Relaxed structures from a DFT study of Al vacancy in PdAl (P213)

They can include metastable forms and reference structures, such as a clean host or a free molecule. Learned potentials proposed many of the starting structures, and made any amorphous part.

A periodic cell (Al63Pd64), relaxed in r2SCAN:
127
Lattice="9.731 9.731 0 9.731 0 9.731 9.731 -9.731 0" pbc="T T T"
Pd 10.45 -9.013 0.719
Pd 10.453 -4.151 0.723
Pd 5.582 -4.144 0.72
Pd 15.315 -4.144 0.727
Pd 5.582 0.723 0.722
Pd 10.447 0.715 0.716
Pd 15.313 0.722 0.715
Pd 10.446 5.581 0.722
Al 11.42 -6.539 0.788
Al 6.544 -1.674 0.758
Al 11.407 -1.681 0.756
Al 16.268 -1.677 0.754
Al 6.535 3.194 0.773
Al 11.409 3.187 0.755
Al 16.27 3.191 0.754
Al 11.405 8.055 0.751
Pd 9.004 -6.588 1.71
Pd 13.878 -6.55 1.712
Al 8.055 -4.111 1.673
Al 12.932 -4.132 1.718
Pd 4.144 -1.704 1.716
Pd 9.014 -1.719 1.717
Pd 13.872 -1.719 1.72
Pd 18.738 -1.72 1.712
Al 3.194 0.787 1.688
Al 8.052 0.755 1.675
Al 12.92 0.754 1.677
Al 17.787 0.751 1.674
Pd 9.017 3.149 1.709
Pd 13.877 3.152 1.713
Al 8.043 5.616 1.679
Al 12.918 5.627 1.676
Pd 11.44 -0.715 3.15
Pd 16.31 -0.723 3.148
Pd 21.173 -0.728 3.144
Pd 11.444 -5.586 3.182
Pd 16.311 -5.567 3.167
Al 10.504 -3.197 3.194
Al 15.328 -3.216 3.209
Pd 6.574 -0.707 3.151
Al 5.601 1.717 3.201
Al 10.486 1.677 3.188
Al 15.359 1.676 3.187
Al 20.251 1.688 3.193
Pd 11.444 4.144 3.153
Pd 16.311 4.147 3.152
Al 10.485 6.538 3.191
Al 15.353 6.547 3.188
Pd 12.914 -8.02 4.146
Pd 8.019 -3.156 4.145
Pd 17.745 -3.152 4.142
Al 8.97 -0.757 4.108
Al 13.841 -0.768 4.111
Al 18.71 -0.755 4.105
Pd 8.013 1.719 4.141
Pd 12.885 1.712 4.145
Pd 17.759 1.715 4.143
Al 8.965 4.11 4.109
Al 13.84 4.108 4.109
Al 18.718 4.106 4.106
Pd 12.884 6.579 4.148
Al 13.838 8.985 4.107
Pd 12.898 -3.152 4.165
Pd 15.319 -9.005 5.583
Al 16.247 -6.522 5.597
Pd 15.308 -4.155 5.577
Pd 10.458 -4.149 5.587
Pd 20.182 -4.15 5.587
Al 11.411 -1.69 5.616
Al 16.262 -1.687 5.612
Al 21.136 -1.677 5.621
Pd 10.454 0.714 5.582
Pd 15.319 0.719 5.582
Pd 20.186 0.721 5.581
Al 11.408 3.186 5.627
Al 16.28 3.187 5.622
Al 21.18 3.2 5.6
Pd 15.315 5.583 5.583
Al 16.273 8.055 5.618
Al 12.941 -4.135 6.515
Al 17.776 -4.119 6.531
Al 8.055 0.753 6.537
Al 12.923 0.753 6.538
Al 17.789 0.757 6.544
Al 22.657 0.772 6.535
Al 12.919 5.621 6.548
Al 17.788 5.617 6.542
Pd 13.897 -6.565 6.579
Pd 18.74 -6.584 6.578
Pd 9.014 -1.72 6.574
Pd 13.874 -1.718 6.579
Pd 18.735 -1.726 6.574
Pd 23.607 -1.714 6.576
Pd 13.879 3.152 6.579
Pd 18.756 3.151 6.573
Pd 16.311 -5.589 8.014
Pd 21.178 -5.588 8.027
Al 15.344 -3.201 8.045
Pd 11.444 -0.725 8.011
Pd 16.306 -0.728 8.006
Pd 21.179 -0.718 8.012
Pd 26.037 -0.718 8.011
Al 25.079 1.679 8.042
Pd 16.307 4.144 8.018
Pd 21.182 4.14 8.013
Al 20.221 -3.188 8.058
Al 10.483 1.673 8.055
Al 15.352 1.673 8.054
Al 20.218 1.675 8.051
Al 15.349 6.541 8.056
Al 20.216 6.536 8.055
Pd 17.743 -8.019 9.006
Al 18.709 -5.627 8.978
Pd 12.879 -3.154 9.008
Pd 17.738 -3.158 9.004
Pd 22.614 -3.158 9.024
Al 13.836 -0.753 8.977
Al 18.702 -0.761 8.97
Al 23.57 -0.763 8.975
Pd 12.876 1.71 9.004
Pd 17.744 1.716 9.014
Pd 22.612 1.708 9.017
Al 13.839 4.106 8.986
Al 18.706 4.107 8.969
Al 23.573 4.109 8.964
Pd 17.743 6.574 9.013
Al 18.703 8.971 8.971
